Relaxed structures from a DFT study of an adlayer of atomic F on Pt(111)

They can include metastable forms and reference structures, such as a clean host or a free molecule. Learned potentials proposed many of the starting structures, and made any amorphous part.

A slab (FPt76), relaxed in rev-vdW-DF2 with the first 38 atoms held:
77
Lattice="12.1874 0 0 -6.0937 10.5546 0 0 0 22.5" pbc="T T F"
Pt 0 0 6
Pt 4.811 0.555 6
Pt 9.622 1.111 6
Pt 2.245 1.667 6
Pt 7.056 2.222 6
Pt -0.321 2.777 6
Pt 4.49 3.333 6
Pt 9.301 3.889 6
Pt 1.924 4.444 6
Pt 6.735 5 6
Pt -0.641 5.555 6
Pt 4.169 6.111 6
Pt -3.207 6.666 6
Pt 1.604 7.222 6
Pt 6.414 7.777 6
Pt -0.962 8.333 6
Pt 3.849 8.888 6
Pt -3.528 9.444 6
Pt 1.283 9.999 6
Pt 3.207 0.37 8.283
Pt 8.018 0.926 8.283
Pt 0.641 1.481 8.283
Pt 5.452 2.037 8.283
Pt 10.263 2.592 8.283
Pt 2.886 3.148 8.283
Pt 7.697 3.703 8.283
Pt 0.321 4.259 8.283
Pt 5.132 4.814 8.283
Pt -2.245 5.37 8.283
Pt 2.566 5.925 8.283
Pt 7.377 6.481 8.283
Pt 0 7.036 8.283
Pt 4.811 7.592 8.283
Pt -2.566 8.147 8.283
Pt 2.245 8.703 8.283
Pt -5.132 9.258 8.283
Pt -0.321 9.814 8.283
Pt 4.49 10.369 8.283
Pt 1.608 0.183 10.539
Pt 11.233 1.295 10.54
Pt 8.667 2.403 10.535
Pt 1.287 2.964 10.535
Pt 6.097 3.518 10.539
Pt -1.278 4.072 10.54
Pt 3.527 4.63 10.534
Pt 8.342 5.179 10.542
Pt 0.963 5.741 10.541
Pt 5.775 6.294 10.541
Pt -1.603 6.847 10.535
Pt 3.209 7.407 10.541
Pt -4.166 7.956 10.535
Pt 0.645 8.516 10.539
Pt 5.457 9.071 10.541
Pt 2.894 10.184 10.534
Pt 6.409 0.739 10.569
Pt 3.86 1.843 10.568
Pt -1.916 9.638 10.566
Pt 0.004 0.008 12.836
Pt 9.636 1.118 12.835
Pt 2.228 1.685 12.82
Pt 7.086 2.247 12.818
Pt -0.316 2.789 12.836
Pt 4.495 3.371 12.819
Pt 9.315 3.897 12.836
Pt 1.931 4.455 12.834
Pt 6.747 5.013 12.837
Pt -0.633 5.556 12.836
Pt 4.179 6.124 12.836
Pt -3.2 6.67 12.835
Pt 1.615 7.225 12.836
Pt 6.418 7.785 12.834
Pt -0.95 8.311 12.819
Pt 3.862 8.892 12.836
Pt -3.539 9.434 12.819
Pt 1.318 9.994 12.819
Pt 4.817 0.562 12.896
F 4.828 0.576 14.867

A slab (FPt76), relaxed in rev-vdW-DF2 with the first 38 atoms held:
77
Lattice="12.1874 0 0 -6.0937 10.5546 0 0 0 22.5" pbc="T T F"
Pt 0 0 6
Pt 4.811 0.555 6
Pt 9.622 1.111 6
Pt 2.245 1.667 6
Pt 7.056 2.222 6
Pt -0.321 2.777 6
Pt 4.49 3.333 6
Pt 9.301 3.889 6
Pt 1.924 4.444 6
Pt 6.735 5 6
Pt -0.641 5.555 6
Pt 4.169 6.111 6
Pt -3.207 6.666 6
Pt 1.604 7.222 6
Pt 6.414 7.777 6
Pt -0.962 8.333 6
Pt 3.849 8.888 6
Pt -3.528 9.444 6
Pt 1.283 9.999 6
Pt 3.207 0.37 8.283
Pt 8.018 0.926 8.283
Pt 0.641 1.481 8.283
Pt 5.452 2.037 8.283
Pt 10.263 2.592 8.283
Pt 2.886 3.148 8.283
Pt 7.697 3.703 8.283
Pt 0.321 4.259 8.283
Pt 5.132 4.814 8.283
Pt -2.245 5.37 8.283
Pt 2.566 5.925 8.283
Pt 7.377 6.481 8.283
Pt 0 7.036 8.283
Pt 4.811 7.592 8.283
Pt -2.566 8.147 8.283
Pt 2.245 8.703 8.283
Pt -5.132 9.258 8.283
Pt -0.321 9.814 8.283
Pt 4.49 10.369 8.283
Pt 1.612 0.194 10.537
Pt 6.431 0.747 10.539
Pt 3.867 1.858 10.534
Pt 8.679 2.417 10.541
Pt 1.282 2.98 10.535
Pt 6.106 3.518 10.541
Pt -1.28 4.086 10.54
Pt 3.528 4.632 10.543
Pt 8.344 5.191 10.542
Pt 0.963 5.756 10.543
Pt 5.772 6.284 10.528
Pt -1.596 6.866 10.542
Pt 3.212 7.412 10.541
Pt -4.165 7.97 10.543
Pt 0.65 8.534 10.54
Pt 5.462 9.078 10.543
Pt 2.898 10.196 10.544
Pt 11.249 1.284 10.595
Pt -1.934 9.635 10.588
Pt -0.015 0.117 12.843
Pt 4.873 0.618 12.847
Pt 2.284 1.751 12.791
Pt 7.087 2.26 12.844
Pt 4.519 3.373 12.839
Pt 9.321 3.93 12.85
Pt 1.942 4.498 12.843
Pt 6.758 5.009 12.843
Pt -0.625 5.6 12.846
Pt 4.169 6.135 12.842
Pt -3.186 6.695 12.825
Pt 1.619 7.261 12.843
Pt 6.4 7.726 12.777
Pt -0.907 8.357 12.849
Pt 3.863 8.918 12.824
Pt -3.426 9.505 12.838
Pt 1.313 10.036 12.847
Pt 9.613 1.164 12.854
Pt -0.309 2.868 12.85
F -4.927 9.809 14.481

A slab (F3Pt76), relaxed in rev-vdW-DF2 with the first 38 atoms held:
79
Lattice="12.1874 0 0 -6.0937 10.5546 0 0 0 22.5" pbc="T T F"
Pt 0 0 6
Pt 4.811 0.555 6
Pt 9.622 1.111 6
Pt 2.245 1.667 6
Pt 7.056 2.222 6
Pt -0.321 2.777 6
Pt 4.49 3.333 6
Pt 9.301 3.889 6
Pt 1.924 4.444 6
Pt 6.735 5 6
Pt -0.641 5.555 6
Pt 4.169 6.111 6
Pt -3.207 6.666 6
Pt 1.604 7.222 6
Pt 6.414 7.777 6
Pt -0.962 8.333 6
Pt 3.849 8.888 6
Pt -3.528 9.444 6
Pt 1.283 9.999 6
Pt 3.207 0.37 8.283
Pt 8.018 0.926 8.283
Pt 0.641 1.481 8.283
Pt 5.452 2.037 8.283
Pt 10.263 2.592 8.283
Pt 2.886 3.148 8.283
Pt 7.697 3.703 8.283
Pt 0.321 4.259 8.283
Pt 5.132 4.814 8.283
Pt -2.245 5.37 8.283
Pt 2.566 5.925 8.283
Pt 7.377 6.481 8.283
Pt 0 7.036 8.283
Pt 4.811 7.592 8.283
Pt -2.566 8.147 8.283
Pt 2.245 8.703 8.283
Pt -5.132 9.258 8.283
Pt -0.321 9.814 8.283
Pt 4.49 10.369 8.283
Pt 6.418 0.736 10.53
Pt 3.852 1.849 10.53
Pt 1.286 2.955 10.52
Pt 6.097 3.513 10.53
Pt -1.282 4.073 10.536
Pt 8.338 5.183 10.52
Pt 0.962 5.733 10.536
Pt -1.598 6.847 10.535
Pt 0.649 8.514 10.52
Pt 5.455 9.07 10.53
Pt 1.618 0.173 10.557
Pt 11.218 1.296 10.557
Pt 8.669 2.397 10.564
Pt 3.535 4.635 10.562
Pt 5.764 6.288 10.557
Pt 3.214 7.393 10.557
Pt -4.158 7.968 10.556
Pt -1.928 9.624 10.562
Pt 2.893 10.195 10.555
Pt 0.009 0.004 12.802
Pt 4.832 0.567 12.82
Pt 2.251 1.692 12.819
Pt 7.045 2.227 12.821
Pt -0.301 2.799 12.816
Pt 4.5 3.313 12.822
Pt 9.309 3.908 12.822
Pt 1.916 4.434 12.82
Pt 6.763 4.986 12.818
Pt -0.635 5.556 12.84
Pt -3.191 6.641 12.82
Pt 1.586 7.224 12.819
Pt 6.425 7.771 12.798
Pt -0.941 8.325 12.818
Pt 3.849 8.888 12.8
Pt 1.272 9.984 12.818
Pt 9.621 1.121 12.893
Pt 4.167 6.1 12.891
Pt -3.513 9.438 12.891
F 9.638 1.131 14.858
F 4.179 6.117 14.857
F -3.497 9.457 14.857

A slab (F3Pt76), relaxed in rev-vdW-DF2 with the first 38 atoms held:
79
Lattice="12.1874 0 0 -6.0937 10.5546 0 0 0 22.5" pbc="T T F"
Pt 0 0 6
Pt 4.811 0.555 6
Pt 9.622 1.111 6
Pt 2.245 1.667 6
Pt 7.056 2.222 6
Pt -0.321 2.777 6
Pt 4.49 3.333 6
Pt 9.301 3.889 6
Pt 1.924 4.444 6
Pt 6.735 5 6
Pt -0.641 5.555 6
Pt 4.169 6.111 6
Pt -3.207 6.666 6
Pt 1.604 7.222 6
Pt 6.414 7.777 6
Pt -0.962 8.333 6
Pt 3.849 8.888 6
Pt -3.528 9.444 6
Pt 1.283 9.999 6
Pt 3.207 0.37 8.283
Pt 8.018 0.926 8.283
Pt 0.641 1.481 8.283
Pt 5.452 2.037 8.283
Pt 10.263 2.592 8.283
Pt 2.886 3.148 8.283
Pt 7.697 3.703 8.283
Pt 0.321 4.259 8.283
Pt 5.132 4.814 8.283
Pt -2.245 5.37 8.283
Pt 2.566 5.925 8.283
Pt 7.377 6.481 8.283
Pt 0 7.036 8.283
Pt 4.811 7.592 8.283
Pt -2.566 8.147 8.283
Pt 2.245 8.703 8.283
Pt -5.132 9.258 8.283
Pt -0.321 9.814 8.283
Pt 4.49 10.369 8.283
Pt 1.604 0.18 10.528
Pt 11.228 1.29 10.524
Pt 8.664 2.402 10.532
Pt 6.097 3.516 10.524
Pt -1.281 4.069 10.535
Pt 3.518 4.623 10.549
Pt 8.345 5.177 10.536
Pt -1.599 6.849 10.521
Pt 3.208 7.405 10.533
Pt 0.644 8.516 10.529
Pt 2.892 10.184 10.526
Pt 6.408 0.738 10.562
Pt 3.857 1.838 10.562
Pt 1.289 2.971 10.556
Pt 0.971 5.729 10.566
Pt 5.784 6.3 10.556
Pt -4.173 7.953 10.555
Pt 5.463 9.057 10.564
Pt -1.915 9.635 10.557
Pt -0.007 0.023 12.819
Pt 9.626 1.114 12.833
Pt 2.229 1.651 12.807
Pt 7.086 2.229 12.819
Pt -0.338 2.769 12.82
Pt 4.517 3.346 12.804
Pt 9.31 3.884 12.838
Pt 6.755 4.976 12.82
Pt -0.657 5.554 12.822
Pt 4.178 6.113 12.8
Pt -3.182 6.652 12.818
Pt 1.604 7.246 12.82
Pt -0.95 8.306 12.818
Pt 3.836 8.899 12.821
Pt -3.522 9.435 12.801
Pt 1.311 9.998 12.819
Pt 4.821 0.55 12.891
Pt 1.919 4.445 12.888
Pt 6.416 7.776 12.891
F 4.831 0.569 14.855
F 1.945 4.442 14.852
F 6.441 7.781 14.857

A slab (F3Pt76), relaxed in rev-vdW-DF2 with the first 38 atoms held:
79
Lattice="12.1874 0 0 -6.0937 10.5546 0 0 0 22.5" pbc="T T F"
Pt 0 0 6
Pt 4.811 0.555 6
Pt 9.622 1.111 6
Pt 2.245 1.667 6
Pt 7.056 2.222 6
Pt -0.321 2.777 6
Pt 4.49 3.333 6
Pt 9.301 3.889 6
Pt 1.924 4.444 6
Pt 6.735 5 6
Pt -0.641 5.555 6
Pt 4.169 6.111 6
Pt -3.207 6.666 6
Pt 1.604 7.222 6
Pt 6.414 7.777 6
Pt -0.962 8.333 6
Pt 3.849 8.888 6
Pt -3.528 9.444 6
Pt 1.283 9.999 6
Pt 3.207 0.37 8.283
Pt 8.018 0.926 8.283
Pt 0.641 1.481 8.283
Pt 5.452 2.037 8.283
Pt 10.263 2.592 8.283
Pt 2.886 3.148 8.283
Pt 7.697 3.703 8.283
Pt 0.321 4.259 8.283
Pt 5.132 4.814 8.283
Pt -2.245 5.37 8.283
Pt 2.566 5.925 8.283
Pt 7.377 6.481 8.283
Pt 0 7.036 8.283
Pt 4.811 7.592 8.283
Pt -2.566 8.147 8.283
Pt 2.245 8.703 8.283
Pt -5.132 9.258 8.283
Pt -0.321 9.814 8.283
Pt 4.49 10.369 8.283
Pt 1.601 0.18 10.528
Pt 11.228 1.295 10.538
Pt 8.661 2.401 10.525
Pt 1.286 2.959 10.526
Pt 6.096 3.512 10.527
Pt -1.278 4.069 10.534
Pt 0.966 5.739 10.53
Pt 0.649 8.514 10.524
Pt 5.457 9.075 10.529
Pt 2.889 10.184 10.524
Pt 6.404 0.734 10.565
Pt 3.854 1.837 10.556
Pt 3.532 4.64 10.555
Pt 8.35 5.19 10.557
Pt 5.767 6.292 10.562
Pt -1.609 6.845 10.557
Pt 3.22 7.398 10.564
Pt -4.156 7.946 10.551
Pt -1.916 9.635 10.561
Pt 0.001 0.011 12.837
Pt 9.634 1.111 12.835
Pt 2.223 1.678 12.819
Pt 7.083 2.228 12.816
Pt -0.321 2.78 12.835
Pt 4.488 3.333 12.799
Pt 9.32 3.857 12.82
Pt 1.912 4.426 12.818
Pt 6.749 4.971 12.804
Pt -0.616 5.54 12.821
Pt 1.595 7.227 12.82
Pt 6.41 7.809 12.804
Pt -0.934 8.324 12.804
Pt 3.854 8.919 12.82
Pt -3.544 9.459 12.806
Pt 1.318 9.99 12.819
Pt 4.818 0.549 12.892
Pt 4.171 6.118 12.891
Pt -3.202 6.66 12.885
F -3.195 6.681 14.849
F 4.823 0.566 14.857
F 4.19 6.124 14.855

A slab (F6Pt76), relaxed in rev-vdW-DF2 with the first 38 atoms held:
82
Lattice="12.1874 0 0 -6.0937 10.5546 0 0 0 22.5" pbc="T T F"
Pt 0 0 6
Pt 4.811 0.555 6
Pt 9.622 1.111 6
Pt 2.245 1.667 6
Pt 7.056 2.222 6
Pt -0.321 2.777 6
Pt 4.49 3.333 6
Pt 9.301 3.889 6
Pt 1.924 4.444 6
Pt 6.735 5 6
Pt -0.641 5.555 6
Pt 4.169 6.111 6
Pt -3.207 6.666 6
Pt 1.604 7.222 6
Pt 6.414 7.777 6
Pt -0.962 8.333 6
Pt 3.849 8.888 6
Pt -3.528 9.444 6
Pt 1.283 9.999 6
Pt 3.207 0.37 8.283
Pt 8.018 0.926 8.283
Pt 0.641 1.481 8.283
Pt 5.452 2.037 8.283
Pt 10.263 2.592 8.283
Pt 2.886 3.148 8.283
Pt 7.697 3.703 8.283
Pt 0.321 4.259 8.283
Pt 5.132 4.814 8.283
Pt -2.245 5.37 8.283
Pt 2.566 5.925 8.283
Pt 7.377 6.481 8.283
Pt 0 7.036 8.283
Pt 4.811 7.592 8.283
Pt -2.566 8.147 8.283
Pt 2.245 8.703 8.283
Pt -5.132 9.258 8.283
Pt -0.321 9.814 8.283
Pt 4.49 10.369 8.283
Pt 6.431 0.751 10.55
Pt 11.229 1.319 10.517
Pt 3.856 1.865 10.545
Pt 1.316 2.973 10.541
Pt 6.12 3.529 10.513
Pt -1.287 4.093 10.545
Pt 8.367 5.188 10.544
Pt 0.977 5.748 10.509
Pt 5.767 6.319 10.542
Pt -1.593 6.866 10.524
Pt 3.217 7.4 10.538
Pt -4.167 7.978 10.512
Pt 0.652 8.542 10.545
Pt 5.455 9.098 10.518
Pt -1.924 9.636 10.509
Pt 2.882 10.207 10.545
Pt 1.595 0.209 10.594
Pt 3.567 4.631 10.602
Pt 8.667 2.406 10.676
Pt 3.854 8.893 12.748
Pt 0.089 0.071 12.814
Pt 4.805 0.532 12.755
Pt 9.672 1.231 12.847
Pt 7.121 2.332 12.842
Pt -0.269 2.887 12.771
Pt 4.509 3.46 12.815
Pt 1.917 4.534 12.824
Pt 6.788 5.118 12.767
Pt -0.589 5.648 12.824
Pt -3.178 6.754 12.819
Pt 1.6 7.266 12.808
Pt 6.462 7.861 12.804
Pt -0.96 8.359 12.824
Pt -3.483 9.455 12.827
Pt 1.3 10.042 12.85
Pt 2.299 1.746 12.876
Pt 9.364 4.026 12.922
Pt 4.194 6.19 12.901
F 5.74 2.625 14.45
F 10.805 0.434 14.467
F 2.336 1.753 14.831
F 1.323 10.073 14.804
F 9.38 4.032 14.876
F 4.227 6.228 14.857

A slab (F6Pt76), relaxed in rev-vdW-DF2 with the first 38 atoms held:
82
Lattice="12.1874 0 0 -6.0937 10.5546 0 0 0 22.5" pbc="T T F"
Pt 0 0 6
Pt 4.811 0.555 6
Pt 9.622 1.111 6
Pt 2.245 1.667 6
Pt 7.056 2.222 6
Pt -0.321 2.777 6
Pt 4.49 3.333 6
Pt 9.301 3.889 6
Pt 1.924 4.444 6
Pt 6.735 5 6
Pt -0.641 5.555 6
Pt 4.169 6.111 6
Pt -3.207 6.666 6
Pt 1.604 7.222 6
Pt 6.414 7.777 6
Pt -0.962 8.333 6
Pt 3.849 8.888 6
Pt -3.528 9.444 6
Pt 1.283 9.999 6
Pt 3.207 0.37 8.283
Pt 8.018 0.926 8.283
Pt 0.641 1.481 8.283
Pt 5.452 2.037 8.283
Pt 10.263 2.592 8.283
Pt 2.886 3.148 8.283
Pt 7.697 3.703 8.283
Pt 0.321 4.259 8.283
Pt 5.132 4.814 8.283
Pt -2.245 5.37 8.283
Pt 2.566 5.925 8.283
Pt 7.377 6.481 8.283
Pt 0 7.036 8.283
Pt 4.811 7.592 8.283
Pt -2.566 8.147 8.283
Pt 2.245 8.703 8.283
Pt -5.132 9.258 8.283
Pt -0.321 9.814 8.283
Pt 4.49 10.369 8.283
Pt 6.447 0.748 10.541
Pt 11.251 1.304 10.512
Pt 3.844 1.867 10.545
Pt 1.311 2.963 10.542
Pt 6.109 3.524 10.509
Pt -1.29 4.094 10.543
Pt 3.539 4.64 10.523
Pt 8.348 5.176 10.538
Pt 0.965 5.753 10.511
Pt 5.783 6.317 10.544
Pt -1.602 6.873 10.517
Pt 3.209 7.411 10.509
Pt -4.176 7.982 10.546
Pt 5.468 9.081 10.549
Pt -1.921 9.649 10.517
Pt 2.893 10.195 10.545
Pt 8.698 2.407 10.6
Pt 0.635 8.538 10.589
Pt 1.611 0.179 10.677
Pt -3.202 6.664 12.748
Pt 0.065 0.102 12.84
Pt 4.863 0.657 12.772
Pt 9.641 1.231 12.813
Pt 7.048 2.305 12.822
Pt -0.268 2.888 12.767
Pt 4.541 3.418 12.823
Pt 1.952 4.524 12.818
Pt 6.73 5.037 12.808
Pt -0.595 5.632 12.803
Pt 4.17 6.128 12.824
Pt 1.647 7.226 12.826
Pt 6.431 7.811 12.85
Pt -0.874 8.395 12.809
Pt 3.841 8.856 12.756
Pt -3.477 9.555 12.85
Pt 2.308 1.794 12.92
Pt 9.325 3.962 12.9
Pt 1.337 10.071 12.875
F 10.877 0.392 14.449
F -2.363 8.766 14.471
F 6.441 7.845 14.804
F 1.361 10.07 14.83
F 2.319 1.807 14.873
F 9.354 3.999 14.856

A slab (F6Pt76), relaxed in rev-vdW-DF2 with the first 38 atoms held:
82
Lattice="12.1874 0 0 -6.0937 10.5546 0 0 0 22.5" pbc="T T F"
Pt 0 0 6
Pt 4.811 0.555 6
Pt 9.622 1.111 6
Pt 2.245 1.667 6
Pt 7.056 2.222 6
Pt -0.321 2.777 6
Pt 4.49 3.333 6
Pt 9.301 3.889 6
Pt 1.924 4.444 6
Pt 6.735 5 6
Pt -0.641 5.555 6
Pt 4.169 6.111 6
Pt -3.207 6.666 6
Pt 1.604 7.222 6
Pt 6.414 7.777 6
Pt -0.962 8.333 6
Pt 3.849 8.888 6
Pt -3.528 9.444 6
Pt 1.283 9.999 6
Pt 3.207 0.37 8.283
Pt 8.018 0.926 8.283
Pt 0.641 1.481 8.283
Pt 5.452 2.037 8.283
Pt 10.263 2.592 8.283
Pt 2.886 3.148 8.283
Pt 7.697 3.703 8.283
Pt 0.321 4.259 8.283
Pt 5.132 4.814 8.283
Pt -2.245 5.37 8.283
Pt 2.566 5.925 8.283
Pt 7.377 6.481 8.283
Pt 0 7.036 8.283
Pt 4.811 7.592 8.283
Pt -2.566 8.147 8.283
Pt 2.245 8.703 8.283
Pt -5.132 9.258 8.283
Pt -0.321 9.814 8.283
Pt 4.49 10.369 8.283
Pt 11.253 1.317 10.51
Pt 3.863 1.883 10.515
Pt 1.305 2.978 10.506
Pt 6.111 3.549 10.515
Pt -1.273 4.12 10.539
Pt 3.543 4.661 10.516
Pt 8.342 5.209 10.508
Pt 3.209 7.431 10.505
Pt -4.159 7.996 10.549
Pt 5.491 9.099 10.54
Pt -1.903 9.662 10.515
Pt 2.891 10.218 10.539
Pt 6.452 0.763 10.556
Pt 8.698 2.42 10.571
Pt 0.959 5.776 10.552
Pt 5.769 6.334 10.588
Pt -1.581 6.884 10.55
Pt 1.62 0.191 10.659
Pt 0.652 8.535 10.673
Pt 3.905 8.979 12.713
Pt 4.874 0.736 12.792
Pt 9.673 1.32 12.83
Pt 7.085 2.383 12.836
Pt -0.259 2.917 12.772
Pt 4.553 3.456 12.828
Pt 9.317 4.018 12.833
Pt 1.973 4.5 12.76
Pt 6.792 5.077 12.834
Pt 4.267 6.211 12.822
Pt -3.188 6.718 12.756
Pt -0.88 8.501 12.849
Pt 0.109 0.178 12.863
Pt 2.34 1.837 12.864
Pt -0.597 5.672 12.861
Pt 1.658 7.38 12.855
Pt 6.495 7.9 12.868
Pt -3.457 9.639 12.866
Pt 1.361 10.194 12.904
F 10.941 0.49 14.485
F 2.783 6.643 14.49
F -2.262 8.849 14.492
F -0.598 5.651 14.819
F 6.477 7.915 14.822
F 1.434 10.173 14.855

A slab (F6Pt76), relaxed in rev-vdW-DF2 with the first 38 atoms held:
82
Lattice="12.1874 0 0 -6.0937 10.5546 0 0 0 22.5" pbc="T T F"
Pt 0 0 6
Pt 4.811 0.555 6
Pt 9.622 1.111 6
Pt 2.245 1.667 6
Pt 7.056 2.222 6
Pt -0.321 2.777 6
Pt 4.49 3.333 6
Pt 9.301 3.889 6
Pt 1.924 4.444 6
Pt 6.735 5 6
Pt -0.641 5.555 6
Pt 4.169 6.111 6
Pt -3.207 6.666 6
Pt 1.604 7.222 6
Pt 6.414 7.777 6
Pt -0.962 8.333 6
Pt 3.849 8.888 6
Pt -3.528 9.444 6
Pt 1.283 9.999 6
Pt 3.207 0.37 8.283
Pt 8.018 0.926 8.283
Pt 0.641 1.481 8.283
Pt 5.452 2.037 8.283
Pt 10.263 2.592 8.283
Pt 2.886 3.148 8.283
Pt 7.697 3.703 8.283
Pt 0.321 4.259 8.283
Pt 5.132 4.814 8.283
Pt -2.245 5.37 8.283
Pt 2.566 5.925 8.283
Pt 7.377 6.481 8.283
Pt 0 7.036 8.283
Pt 4.811 7.592 8.283
Pt -2.566 8.147 8.283
Pt 2.245 8.703 8.283
Pt -5.132 9.258 8.283
Pt -0.321 9.814 8.283
Pt 4.49 10.369 8.283
Pt 6.439 0.74 10.54
Pt 11.24 1.301 10.515
Pt 3.843 1.87 10.536
Pt 8.671 2.418 10.52
Pt 1.292 2.952 10.538
Pt 6.102 3.542 10.537
Pt -1.269 4.098 10.538
Pt 3.526 4.651 10.518
Pt 8.33 5.191 10.534
Pt 0.959 5.762 10.544
Pt -1.585 6.86 10.55
Pt 3.21 7.428 10.514
Pt -4.157 7.975 10.513
Pt 5.47 9.087 10.509
Pt -1.901 9.636 10.517
Pt 1.637 0.184 10.598
Pt 5.767 6.296 10.606
Pt 2.878 10.199 10.552
Pt 0.646 8.514 10.678
Pt 1.926 4.438 12.748
Pt -0.004 0.056 12.836
Pt 4.855 0.66 12.766
Pt 9.674 1.188 12.822
Pt 7.085 2.287 12.799
Pt -0.326 2.804 12.809
Pt 4.517 3.395 12.785
Pt 9.322 3.902 12.806
Pt -0.627 5.595 12.847
Pt 4.248 6.2 12.81
Pt -3.222 6.664 12.751
Pt 1.647 7.338 12.848
Pt 6.463 7.882 12.816
Pt -0.9 8.438 12.848
Pt 3.916 8.982 12.784
Pt -3.522 9.546 12.819
Pt 2.255 1.73 12.897
Pt 6.762 5.041 12.9
Pt 1.351 10.118 12.925
F 2.786 6.52 14.468
F -2.257 8.719 14.47
F -0.605 5.617 14.8
F 2.292 1.761 14.854
F 6.823 5.02 14.857
F 1.355 10.133 14.879

A slab (F9Pt76), relaxed in rev-vdW-DF2 with the first 38 atoms held:
85
Lattice="12.1874 0 0 -6.0937 10.5546 0 0 0 22.5" pbc="T T F"
Pt 0 0 6
Pt 4.811 0.555 6
Pt 9.622 1.111 6
Pt 2.245 1.667 6
Pt 7.056 2.222 6
Pt -0.321 2.777 6
Pt 4.49 3.333 6
Pt 9.301 3.889 6
Pt 1.924 4.444 6
Pt 6.735 5 6
Pt -0.641 5.555 6
Pt 4.169 6.111 6
Pt -3.207 6.666 6
Pt 1.604 7.222 6
Pt 6.414 7.777 6
Pt -0.962 8.333 6
Pt 3.849 8.888 6
Pt -3.528 9.444 6
Pt 1.283 9.999 6
Pt 3.207 0.37 8.283
Pt 8.018 0.926 8.283
Pt 0.641 1.481 8.283
Pt 5.452 2.037 8.283
Pt 10.263 2.592 8.283
Pt 2.886 3.148 8.283
Pt 7.697 3.703 8.283
Pt 0.321 4.259 8.283
Pt 5.132 4.814 8.283
Pt -2.245 5.37 8.283
Pt 2.566 5.925 8.283
Pt 7.377 6.481 8.283
Pt 0 7.036 8.283
Pt 4.811 7.592 8.283
Pt -2.566 8.147 8.283
Pt 2.245 8.703 8.283
Pt -5.132 9.258 8.283
Pt -0.321 9.814 8.283
Pt 4.49 10.369 8.283
Pt 6.475 0.818 10.536
Pt 11.258 1.37 10.505
Pt 3.871 1.94 10.531
Pt 1.344 3.027 10.526
Pt 6.13 3.602 10.512
Pt -1.265 4.166 10.53
Pt 8.39 5.263 10.535
Pt 1.012 5.819 10.506
Pt 3.236 7.49 10.506
Pt -4.148 8.047 10.534
Pt 5.516 9.156 10.536
Pt -1.89 9.697 10.506
Pt 2.899 10.285 10.532
Pt 3.571 4.693 10.642
Pt 5.773 6.394 10.569
Pt -1.527 6.92 10.569
Pt 1.643 0.253 10.668
Pt 8.691 2.489 10.672
Pt 0.668 8.596 10.655
Pt 4.944 0.862 12.727
Pt -0.2 3.061 12.715
Pt 3.988 9.199 12.72
Pt 2.059 4.75 12.816
Pt 6.886 5.325 12.784
Pt -0.516 5.935 12.838
Pt -3.094 6.96 12.772
Pt 1.748 7.602 12.844
Pt 0.161 0.331 12.872
Pt 9.765 1.473 12.878
Pt 2.411 2.009 12.888
Pt 7.21 2.576 12.876
Pt 4.632 3.722 12.878
Pt 9.453 4.245 12.9
Pt 4.368 6.48 12.862
Pt 6.594 8.12 12.884
Pt -0.797 8.687 12.881
Pt -3.38 9.793 12.877
Pt 1.443 10.381 12.899
F 10.994 0.763 14.511
F 5.834 3 14.515
F 0.691 5.155 14.461
F 2.998 6.968 14.494
F -2.141 9.107 14.524
F 2.391 2.012 14.838
F 6.537 8.066 14.837
F 1.436 10.333 14.849
F 9.489 4.23 14.851

A slab (F9Pt76), relaxed in rev-vdW-DF2 with the first 38 atoms held:
85
Lattice="12.1874 0 0 -6.0937 10.5546 0 0 0 22.5" pbc="T T F"
Pt 0 0 6
Pt 4.811 0.555 6
Pt 9.622 1.111 6
Pt 2.245 1.667 6
Pt 7.056 2.222 6
Pt -0.321 2.777 6
Pt 4.49 3.333 6
Pt 9.301 3.889 6
Pt 1.924 4.444 6
Pt 6.735 5 6
Pt -0.641 5.555 6
Pt 4.169 6.111 6
Pt -3.207 6.666 6
Pt 1.604 7.222 6
Pt 6.414 7.777 6
Pt -0.962 8.333 6
Pt 3.849 8.888 6
Pt -3.528 9.444 6
Pt 1.283 9.999 6
Pt 3.207 0.37 8.283
Pt 8.018 0.926 8.283
Pt 0.641 1.481 8.283
Pt 5.452 2.037 8.283
Pt 10.263 2.592 8.283
Pt 2.886 3.148 8.283
Pt 7.697 3.703 8.283
Pt 0.321 4.259 8.283
Pt 5.132 4.814 8.283
Pt -2.245 5.37 8.283
Pt 2.566 5.925 8.283
Pt 7.377 6.481 8.283
Pt 0 7.036 8.283
Pt 4.811 7.592 8.283
Pt -2.566 8.147 8.283
Pt 2.245 8.703 8.283
Pt -5.132 9.258 8.283
Pt -0.321 9.814 8.283
Pt 4.49 10.369 8.283
Pt 6.464 0.712 10.531
Pt 11.244 1.249 10.503
Pt 3.884 1.828 10.497
Pt 8.669 2.355 10.527
Pt -1.237 4.046 10.533
Pt 3.565 4.597 10.521
Pt 8.363 5.152 10.5
Pt 0.976 5.694 10.524
Pt 5.796 6.243 10.541
Pt -4.122 7.935 10.534
Pt 0.675 8.476 10.508
Pt 5.471 9.035 10.522
Pt -1.897 9.566 10.532
Pt 1.672 0.161 10.574
Pt 1.286 2.899 10.555
Pt 3.267 7.377 10.569
Pt 6.116 3.494 10.663
Pt -1.577 6.819 10.664
Pt 2.906 10.153 10.664
Pt 4.913 0.41 12.71
Pt 9.406 3.739 12.711
Pt 6.51 7.661 12.741
Pt 2.371 1.451 12.837
Pt -0.134 2.589 12.822
Pt 2.027 4.325 12.752
Pt 4.284 5.922 12.848
Pt 1.725 7.048 12.765
Pt -5.972 10.39 12.769
Pt 9.758 0.92 12.853
Pt 7.196 2.015 12.882
Pt 4.636 3.152 12.851
Pt 6.857 4.811 12.855
Pt -0.511 5.349 12.896
Pt -3.06 6.48 12.854
Pt -0.83 8.127 12.861
Pt 3.979 8.711 12.905
Pt -3.407 9.238 12.868
Pt 1.429 9.799 12.856
F 10.74 1.897 14.478
F 3.399 2.472 14.482
F 7.849 5.785 14.487
F 0.17 9.123 14.493
F 7.211 2.032 14.828
F -0.493 5.342 14.845
F 4.275 5.825 14.793
F 4.048 8.871 14.841
F -3.391 9.315 14.817
